Relaxed structures: amorphous Zr50B20N15W15

A learned potential made each cell by melting and quenching, and DFT then relaxed it at 0 K.

A cell of the glass, with its volume free (B19N15W15Zr49), relaxed in r2SCAN:
98
Lattice="11.5492 0 0 0 11.5492 0 0 0 11.5492" pbc="T T T"
Zr 9.923 3.081 0.005
B 4.425 2.533 0.065
W 4.709 8.895 0.379
Zr 0.99 1.928 0.612
B 3.243 3.688 0.638
W 6.613 2.019 0.661
B 8.507 7.736 0.754
Zr 7.687 4.838 1.037
Zr 10.785 8.755 1.002
Zr 0.592 5.364 1.18
N 9.917 4.991 1.316
Zr 3.705 5.961 1.565
Zr 9.183 0.562 1.664
N 8.396 2.676 1.674
B 3.479 10.314 1.789
Zr 2.149 8.206 1.887
W 5.118 3.699 2.116
Zr 3.53 1.393 2.225
Zr 6.281 7.486 2.162
W 1.041 11.069 2.198
B 2.553 3.749 2.309
N 0.141 7.163 2.44
Zr 5.941 11.045 2.393
W 8.382 9.365 2.535
B 11.203 1.254 2.715
B 4.325 9.06 2.728
Zr 10.183 3.509 2.825
Zr 9.516 6.527 2.91
N 5.038 5.717 3.252
Zr 7.445 2.823 3.592
W 10.394 10.842 3.765
N 8.487 4.674 3.937
Zr 1.317 2.25 3.974
Zr 0.183 8.643 4.037
Zr 0.983 5.68 4.07
B 7.8 7.809 4.097
Zr 3.07 10.558 4.319
Zr 3.688 4.277 4.502
Zr 3.742 7.255 4.533
B 9.116 8.928 4.501
Zr 5.964 9.196 4.676
Zr 6.605 5.706 4.76
Zr 5.173 1.555 4.907
Zr 10.105 1.859 4.997
B 1.588 7.511 5.521
B 10.083 9.348 5.847
Zr 8.352 11.03 5.777
Zr 9.48 5.005 5.909
N 0.598 1.717 6.099
N 4.428 5.764 6.093
Zr 0.374 11.082 6.1
Zr 8.172 7.936 6.524
W 11.253 7.483 6.598
Zr 2.817 1.679 6.679
N 6.617 9.594 6.659
N 2.518 11.004 6.74
N 9.78 3.055 6.833
Zr 0.562 3.649 7.022
Zr 4.736 10.914 7.009
N 5.216 1.62 7.081
Zr 7.608 2.159 7.09
Zr 2.356 5.89 7.201
Zr 4.96 3.988 7.292
Zr 5.146 7.499 7.344
Zr 2.322 8.912 7.309
N 2.756 3.74 7.403
W 10.457 1.254 7.793
N 8.627 0.191 7.89
W 7.324 5.557 7.882
B 11.426 5.91 8.061
Zr 9.991 9.881 8.402
Zr 7.053 10.221 8.629
W 9.384 6.774 8.734
Zr 9.501 3.81 8.863
B 6.963 3.678 8.965
Zr 1.596 11.523 9.06
Zr 5.462 1.713 9.284
N 8.38 8.652 9.397
B 0.233 2.845 9.467
N 2.249 9.235 9.465
W 4.31 9.615 9.543
Zr 2.75 3.17 9.577
Zr 0.353 8.033 9.658
W 0.442 5.012 9.929
Zr 8.456 1.008 9.964
B 11.105 1.425 9.985
B 7.714 5.029 10.123
Zr 3.075 7.091 10.134
Zr 6.792 7.314 10.241
B 7.444 3.276 10.56
B 9.26 8.233 10.588
Zr 5.232 4.614 10.676
W 10.921 11.17 10.978
B 2.538 4.951 11.119
W 9.79 6.135 11.152
Zr 4.336 0.1 11.34
W 1.947 10.057 11.398
Zr 7.622 10.022 11.533

A cell of the glass, with its volume free (B21N15W15Zr51), relaxed in r2SCAN:
102
Lattice="11.7665 0 0 0 11.7665 0 0 0 11.7665" pbc="T T T"
Zr 1.638 3.513 0.506
Zr 3.738 9.736 0.664
Zr 6.854 0.793 0.937
Zr 1.334 11.517 0.907
Zr 6.838 9.4 1.04
Zr 9.917 9.795 0.999
N 11.078 11.527 1.007
W 10.523 3.888 1.204
N 8.531 7.989 1.178
W 7.859 3.628 1.259
Zr 10.351 6.711 1.39
Zr 7.09 6.286 1.465
Zr 9.836 1.271 1.595
Zr 3.281 6.108 1.585
Zr 1.152 8.441 1.666
Zr 5.009 3.524 1.769
N 3.291 11.666 1.936
B 0.255 2.542 2.129
N 2.845 4.039 2.469
N 10.887 8.68 2.601
Zr 2.493 1.807 3.042
N 1.606 6.742 2.966
W 5.234 8.213 3.112
Zr 5.118 0.085 3.224
Zr 0.922 4.74 3.313
B 5.217 6.011 3.31
B 6.503 9.812 3.309
W 8.159 11.166 3.367
Zr 2.512 10.295 3.549
Zr 11.125 10.733 3.518
Zr 7.706 2.121 3.635
Zr 8.494 8.349 3.551
B 6.882 6.497 3.666
N 9.669 0.774 3.786
B 5.057 2.446 3.95
Zr 9.261 5.118 4.027
W 6.412 4.38 4.223
Zr 11.206 2.134 4.27
Zr 11.701 7.651 4.334
Zr 3.688 4.356 4.681
Zr 2.988 7.535 4.678
N 7.051 0.405 4.863
B 1.114 0.06 4.952
B 3.877 1.919 5.12
B 0.865 10.183 5.485
Zr 6.425 10.237 5.585
Zr 6.205 6.989 5.72
W 1.739 2.071 5.895
W 5.928 1.749 5.97
Zr 9.107 0.817 6.122
B 10.046 3.256 6.102
B 1.299 6.694 6.128
N 7.788 8.42 6.084
Zr 9.835 9.129 6.216
Zr 3.282 11.448 6.273
Zr 7.808 3.855 6.55
B 5.419 4.121 6.452
B 11.336 2.274 6.616
Zr 0.421 4.546 6.566
B 11.421 6.889 6.604
Zr 0.133 0.03 7.283
W 3.56 3.116 7.317
W 2.965 6.101 7.348
Zr 1.101 8.683 7.393
N 2.339 0.931 7.812
B 5.453 10.787 7.811
Zr 9.497 6.317 7.887
Zr 4.174 8.758 7.925
W 7.114 0.457 8.242
Zr 7.233 9.05 8.211
Zr 5.751 5.862 8.287
B 2.157 4.44 8.428
Zr 10.138 3.116 8.541
W 9.74 10.358 8.488
B 9.338 0.717 8.721
W 4.283 0.829 8.727
Zr 6.008 2.986 8.77
B 7.997 4.583 8.973
Zr 1.453 2.305 9.264
B 7.758 6.222 9.507
Zr 2.295 10.756 9.649
Zr 0.437 5.345 9.95
N 3.956 9.144 10.128
W 5.37 10.621 10.149
B 6.188 1.085 10.306
Zr 3.743 4.395 10.33
Zr 11.739 8.786 10.399
Zr 10.998 0.361 10.492
Zr 8.428 2.302 10.549
Zr 2.572 7.49 10.455
N 6.96 9.213 10.48
N 10.006 9.949 10.544
Zr 8.115 11.103 10.545
Zr 5.51 7.618 10.65
W 9.398 5.092 10.724
Zr 8.72 7.963 10.731
B 11.107 3.264 10.836
W 6.699 4.831 10.918
B 6.036 2.659 11.317
N 2.246 5.542 11.435
N 1.671 9.46 11.544
Zr 3.952 1.149 11.649

A cell of the glass, with its volume free (B19N15W15Zr49), relaxed in r2SCAN:
98
Lattice="11.5736 0 0 0 11.5736 0 0 0 11.5736" pbc="T T T"
W 8.074 1.987 0.005
W 5.917 3.705 0.224
Zr 3.205 5.065 0.18
Zr 10.264 8.856 0.246
N 5.886 10.13 0.221
Zr 2.008 7.867 0.35
Zr 5.077 0.987 0.373
N 3.767 2.811 0.411
Zr 5.527 7.163 0.476
Zr 0.086 5.37 0.604
Zr 8.628 6.349 0.701
Zr 1.417 2.558 1.07
B 7.93 3.973 1.154
N 4.952 5.239 1.445
W 10.02 3.228 1.458
Zr 7.73 10.665 1.493
N 10.116 10.571 1.638
Zr 1.062 10.704 1.55
B 10.876 7.271 1.877
Zr 4.468 9.827 1.928
B 0.531 8.39 2.188
B 1.884 4.749 2.333
Zr 4.002 3.384 2.524
N 5.399 7.993 2.619
N 5.941 11.551 2.589
Zr 7.073 2.018 2.716
B 0.144 4.239 2.823
Zr 6.545 5.179 2.839
Zr 3.7 6.571 2.886
N 2.708 11.163 2.874
Zr 10.079 0.714 2.96
B 0.113 2.49 3.05
Zr 9.61 5.526 3.068
W 0.829 6.458 3.266
Zr 7.375 7.989 3.304
Zr 10.351 9.235 3.489
Zr 4.378 0.458 4.004
Zr 2.028 9.157 3.967
Zr 1.388 0.896 4.323
N 11.528 10.861 4.273
N 3.334 2.408 4.38
Zr 7.295 10.81 4.409
W 1.765 3.83 4.475
B 11.4 5.098 4.575
W 10.432 3.048 4.733
B 8.547 1.57 4.782
W 7.745 3.681 4.938
Zr 4.817 8.826 4.956
Zr 5.038 3.978 5.326
N 7.05 8.74 5.372
W 3.409 6.36 5.593
N 5.392 11 5.625
Zr 9.376 5.75 5.749
Zr 9.921 0.22 6.007
B 0.142 4.339 6.094
Zr 6.451 6.656 6.224
Zr 0.486 6.886 6.311
Zr 0.463 9.943 6.292
Zr 6.633 1.351 6.363
Zr 9.073 8.694 6.436
B 8.992 2.489 6.541
B 2.604 8.324 6.497
Zr 3.501 2.181 6.628
W 2.21 4.544 7.026
Zr 3.296 10.727 6.983
Zr 0.541 2.062 7.226
Zr 6.366 9.908 7.307
W 7.407 4.032 7.445
B 2.552 6.803 7.525
N 11.097 8.496 7.704
W 10.28 4.323 7.838
B 8.281 11.267 7.804
W 4.418 7.971 7.869
B 8.509 5.838 7.997
N 2.809 1.09 8.299
B 6.907 0.416 8.445
Zr 4.72 5.17 8.626
W 8.896 1.645 8.7
W 4.756 0.498 8.9
Zr 1.584 8.674 8.877
Zr 10.356 10.262 8.879
B 10.955 0.986 9.094
Zr 10.315 6.967 9.069
Zr 7.156 7.411 9.279
W 6.308 2.376 9.379
Zr 1.506 5.587 9.381
Zr 1.55 0.168 9.735
Zr 3.096 2.78 9.84
N 5.057 7.322 9.798
Zr 8.238 4.512 10.104
Zr 11.138 3.092 10.203
B 3.632 7.06 10.187
Zr 4.434 9.603 10.296
Zr 7.411 10.784 10.296
B 0.589 9.845 10.841
N 1.428 3.994 10.858
B 2.259 10.001 11.134
Zr 10.343 0.359 11.429

A cell of the glass, with its volume free (B21N15W15Zr51), relaxed in r2SCAN:
102
Lattice="11.7158 0 0 0 11.7158 0 0 0 11.7158" pbc="T T T"
N 7.801 2.033 0.091
B 7.254 6.309 0.192
B 9.6 9.357 0.401
Zr 9.056 0.258 0.489
Zr 6.005 0.718 0.873
B 8.403 5.254 0.918
W 2.308 10.183 1.053
N 4.161 11.271 1.094
Zr 3.589 5.588 1.232
W 5.675 7.612 1.222
Zr 1.87 3.091 1.365
B 1.372 0.4 1.493
B 10.434 8.368 1.565
N 1.331 5.304 1.666
B 3.537 8.25 1.695
W 11.318 10.405 1.801
Zr 11.263 1.76 2.049
W 8.444 7.328 1.97
Zr 1.166 7.653 2.108
Zr 8.025 2.586 2.301
Zr 10.695 5.471 2.25
W 4.925 2.947 2.492
Zr 8.308 10.023 2.503
W 3.38 0.784 2.594
Zr 5.04 9.957 2.721
Zr 6.666 5.261 2.817
B 2.814 8.983 3.12
B 2.841 2.738 3.571
Zr 1.582 5.042 3.83
B 8.914 6.142 3.832
Zr 4.208 7.051 3.863
Zr 6.531 0.589 3.975
N 0.306 6.859 4.028
Zr 1.305 10.758 3.977
Zr 10.49 8.362 4.107
Zr 10.005 0.447 4.202
N 6.972 10.186 4.284
N 8.217 1.947 4.388
B 3.911 11.216 4.441
Zr 9.826 3.574 4.495
Zr 7.259 8.023 4.478
W 4.034 4.273 4.681
B 3.61 9.498 4.664
B 5.969 5.642 5.106
W 3.879 1.572 5.162
Zr 0.989 2.112 5.202
Zr 6.494 3.281 5.19
W 1.829 8.092 5.157
N 10.549 1.855 5.904
B 2.804 6.183 5.889
Zr 11.508 6.113 6.085
B 6.173 6.912 6.142
Zr 5.625 10.514 6.095
Zr 8.246 5.591 6.233
Zr 8.71 10.271 6.332
B 9.547 7.82 6.389
W 4.305 8.036 6.424
W 2.766 10.748 6.397
Zr 8.496 1.56 6.597
B 4.387 3.139 6.625
Zr 2.081 4.114 7.145
Zr 4.893 5.413 7.327
Zr 0.005 9.117 7.292
B 2.385 8.853 7.356
N 0.896 2.357 7.525
Zr 10.547 3.545 7.475
Zr 11.441 0.495 7.631
B 9.41 8.638 7.837
Zr 7.109 8.063 7.942
N 9.188 0.089 8.014
N 8.24 3.261 7.973
B 4.156 11.114 7.984
Zr 2.988 1.466 8.102
Zr 6.063 2.857 8.351
W 10.282 6.722 8.506
Zr 2.174 6.852 8.528
B 0.24 5.178 8.588
W 4.52 9.043 8.744
Zr 8.13 5.007 9.338
Zr 2.193 10.342 9.34
N 11.669 10.281 9.269
Zr 5.769 0.016 9.446
Zr 9.548 10.209 9.421
Zr 8.913 1.665 9.58
N 1.63 0.792 9.693
B 10.697 4.821 9.743
N 4.647 1.943 9.823
Zr 0.509 2.76 9.79
Zr 3.554 3.945 10.1
Zr 5.276 6.517 10.306
N 3.079 5.962 10.68
Zr 0.161 0.047 11.045
Zr 0.151 8.744 10.98
Zr 0.893 5.61 11.214
W 2.905 7.913 11.23
Zr 7.292 8.936 11.214
Zr 3.201 0.955 11.252
N 10.657 1.721 11.276
Zr 9.672 6.891 11.257
W 4.652 9.746 11.444
Zr 9.788 3.598 11.64
Zr 6.497 3.796 11.648

A cell of the glass, with its volume free (B19N15W15Zr49), relaxed in r2SCAN:
98
Lattice="11.5512 0 0 0 11.5512 0 0 0 11.5512" pbc="T T T"
N 0.492 0.124 0.045
Zr 9.954 4.702 0.003
B 4.454 3.222 0.375
N 6.35 6.187 0.369
B 0.551 5.652 0.602
W 2.274 4.166 0.654
Zr 3.944 9.899 0.678
Zr 2.35 1.222 0.8
W 5.288 1.155 0.832
Zr 8.357 7.465 0.857
Zr 6.766 4.195 1.073
Zr 2.469 7.11 1.236
Zr 1.015 10.035 1.64
Zr 10.81 1.067 1.699
B 6.986 0.01 1.833
B 10.374 8.764 1.769
W 9.003 10.438 1.756
W 0.188 3.707 2.124
Zr 5.301 6.953 2.284
B 3.961 0.803 2.464
B 8.275 0.902 2.49
N 3.6 8.652 2.543
Zr 11.382 6.75 2.573
Zr 4.022 3.557 2.782
Zr 9.004 3.083 3.004
W 8.888 5.755 3.242
Zr 1.968 1.17 3.614
B 9.402 0.543 3.701
Zr 5.877 1.384 3.748
W 8.726 8.322 3.755
Zr 3.933 10.444 3.837
B 10.775 4.63 3.925
B 7.098 6.914 3.874
N 1.673 10.398 4.023
W 7.553 10.669 3.951
Zr 6.712 4.578 4.253
Zr 2.272 8.169 4.342
Zr 11.005 10.215 4.283
Zr 1.519 4.72 4.371
Zr 11.205 2.076 4.74
B 5.032 3.131 5.242
Zr 5.829 8.4 5.166
Zr 4.236 5.443 5.387
Zr 10.731 7.115 5.416
Zr 8.259 1.434 5.746
B 4.049 0.313 5.931
W 3.088 2.492 5.869
Zr 9.46 4.381 5.964
B 5.222 1.632 6.213
B 3.749 7.63 6.164
W 6.087 11.019 6.206
Zr 1.697 11.283 6.288
N 2.361 4.487 6.38
N 11.098 10.431 6.362
Zr 8.8 9.722 6.465
Zr 7.818 6.762 6.566
B 10.178 2.363 6.763
W 3.795 9.657 7.027
Zr 6.514 3.794 7.163
Zr 1.865 6.482 7.218
Zr 0.606 3.472 7.467
B 6.431 9.156 7.525
N 8.384 4.973 7.842
Zr 10.721 0.448 7.869
Zr 3.632 4.088 8.146
Zr 5.08 6.915 8.092
Zr 11.467 9.069 8.095
W 4.203 0.867 8.163
B 2.026 1.545 8.188
Zr 10.286 6.104 8.581
N 9.489 10.165 8.564
Zr 7.738 0.089 8.737
Zr 9.107 3.081 8.86
N 5.569 4.766 8.958
N 3.115 6.041 8.999
N 0.674 7.191 9.098
W 5.074 10.126 9.235
Zr 8.281 8.567 9.377
B 11.086 4.15 9.519
N 9.623 1.11 9.74
Zr 7.44 5.553 9.825
Zr 2.727 8.084 9.751
Zr 1.918 11.008 9.864
Zr 5.89 2.776 9.962
W 1.323 5.263 10.052
W 3.002 2.509 10.164
B 5.987 0.4 10.345
Zr 0.119 2.075 10.444
B 4.177 0.458 10.516
N 9.32 6.752 10.521
Zr 10.237 10.748 10.699
N 7.945 3.638 10.812
Zr 4.36 5.394 10.851
Zr 5.719 7.979 10.862
Zr 11.378 7.724 11.097
Zr 8.222 1.465 11.534
N 1.932 8.961 11.54
W 6.984 10.313 11.482

A cell of the glass, with its volume free (B21N15W15Zr51), relaxed in r2SCAN:
102
Lattice="11.7551 0 0 0 11.7551 0 0 0 11.7551" pbc="T T T"
N 11.074 1.657 0.004
N 8.55 3.578 0.04
W 4.479 2.117 0.119
B 5.248 4.318 0.122
B 2.574 9.062 0.344
W 8.459 5.62 0.525
B 11.314 10.11 0.577
B 3.184 7.469 0.659
W 7.642 8.361 0.672
W 4.088 11.135 0.747
B 6.315 1.256 1.033
Zr 10.64 3.593 1.015
B 8.178 10.667 1.047
B 10.567 6.068 1.097
Zr 2.277 5.174 1.402
Zr 5.271 6.307 1.403
B 9.477 7.364 1.512
B 3.059 1.181 1.627
B 4.486 3.906 1.582
Zr 0.44 7.818 1.662
Zr 10.763 0.444 1.751
B 3.147 2.9 1.801
Zr 6.986 3.639 1.819
Zr 1.614 10.84 1.84
B 0.058 5.487 2.128
Zr 5.988 10.099 2.276
W 3.413 8.617 2.44
Zr 9.623 9.563 2.635
Zr 7.761 0.686 3.001
Zr 4.917 1.704 3.101
Zr 1.402 2.255 3.117
B 0.008 4.181 3.243
Zr 7.51 7.098 3.247
Zr 9.8 5.448 3.389
N 6.028 5.497 3.434
B 2.387 7.146 3.535
W 9.983 2.608 3.627
Zr 4.126 4.602 3.828
N 4.961 8.93 3.818
B 9.785 0.472 4.04
N 5.973 11.585 4.06
N 8.501 8.967 4.364
Zr 3.821 10.885 4.555
Zr 0.866 5.944 4.741
Zr 7.07 3.899 4.774
Zr 1.124 9.003 4.808
Zr 0.203 0.287 4.865
N 4.996 2.992 5.055
Zr 6.621 9.533 5.117
Zr 4.045 7.717 5.342
Zr 9.886 7.702 5.341
W 9.082 1.79 5.846
Zr 3.082 2.074 5.837
Zr 9.253 10.734 5.827
Zr 6.085 1.067 5.893
Zr 0.098 3.201 5.909
N 2.896 9.451 6.124
N 0.133 7.728 6.296
W 9.58 4.574 6.379
N 4.149 0.298 6.625
N 1.06 1.365 6.748
B 5.899 8.043 6.877
Zr 4.813 4.394 7.038
Zr 2.122 11.299 7.153
Zr 7.79 6.347 7.273
Zr 4.682 10.051 7.64
W 7.325 3.425 7.726
Zr 2.03 5.308 7.741
W 11.148 6.204 7.655
Zr 11.051 0.455 7.829
B 9.87 2.76 7.782
Zr 1.938 8.329 7.789
Zr 10.833 9.12 7.929
N 9.315 10.698 8.104
B 11.261 4.031 8.236
Zr 7.598 9.278 8.193
W 4.623 7.118 8.344
Zr 8.163 0.814 8.451
Zr 4.606 1.477 8.723
Zr 1.607 2.412 8.673
N 5.575 3.636 8.842
B 0.762 10.409 8.981
N 3.692 8.686 9.235
B 0.331 7.276 9.315
Zr 9.195 4.423 9.575
W 10.913 2.357 9.822
Zr 3.792 4.43 9.993
Zr 6.54 6.197 10.119
Zr 2.82 10.682 10.141
N 3.176 2.266 10.224
W 2.521 7.233 10.427
B 7.483 8.639 10.368
Zr 6.741 3.018 10.529
Zr 0.37 5.172 10.476
Zr 9.761 7.349 10.482
Zr 9.344 10.283 10.59
W 0.539 8.996 10.67
W 11.688 11.653 10.716
Zr 6.413 11.32 10.921
Zr 4.994 8.703 11.057
Zr 8.788 1.381 11.74
Zr 1.554 2.024 11.716
